Crystal record: Ba2CaTi3F18 (Immm)

This crystal was modelled from SrTiF6 (R-3; itself a constructed crystal) by replacing Sr by Ba, then replacing 33.3% of the Ba by Ca in an ordered pattern.

How was it computed?
The geometry is from r2SCAN (VASP, 520 eV cutoff) under symmetry constraints. Single-point runs followed with the hybrid HSE06 (VASP). Values from PBEsol (VASP) follow a separate relaxation.

Computing times, on virtual CPUs of a shared Intel Xeon server
Method | k-points | One run
r2SCAN (VASP) | 4×4×4 | not given
r2SCAN (GPAW) | 4×4×4 | 96 min on 8 CPUs
PBEsol (VASP) | 4×4×4 | not given
HSE06 (VASP) | 2×2×2 | not given
One run is the wall time to compute the 24-atom cell from scratch, at fixed geometry with those k-points, plus any analysis of its bands, orbitals and charges, which differs between methods.

Where are the atoms?
data_Ba2CaTi3F18
_symmetry_space_group_name_H-M 'Immm'
_symmetry_Int_Tables_number 71
_cell_length_a 6.092
_cell_length_b 8.683
_cell_length_c 18.626
_cell_angle_alpha 90
_cell_angle_beta 90
_cell_angle_gamma 90
loop_
_atom_site_label
_atom_site_fract_x
_atom_site_fract_y
_atom_site_fract_z
F1 0.2855 0 0.2232
F2 0.2848 0 0.4283
F3 0.2759 0 0.0812
F4 0 0.2859 0.3493
F5 0 0.2796 0
Ti1 0.5 0 0.1507
Ti2 0 0.5 0
Ca1 0 0 0
Ba1 0 0 0.3269

What is known of its stability?
At 0 K, the machine-learned potential PET-MAD-S 1.6 finds it unstable, with imaginary vibration at the zone centre (down to 59i cm⁻¹). Its r2SCAN energy of mixing from BaTiF6 and CaTiF6 in the Fm-3m structure is +13 meV/atom.

What does the calculation predict?
Property | Method and value
Band gap (eV) | r2SCAN gives 5.13, HSE06 gives 6.76, PBEsol gives 4.62
Formation energy (eV/atom) | r2SCAN gives −3.907, PBEsol gives −3.651
Volume per atom (Å³) | r2SCAN gives 20.53, PBEsol gives 20.24

In r2SCAN the gap is direct in this ordered cell; the valence edge is mainly F p; the conduction edge is mainly Ti d.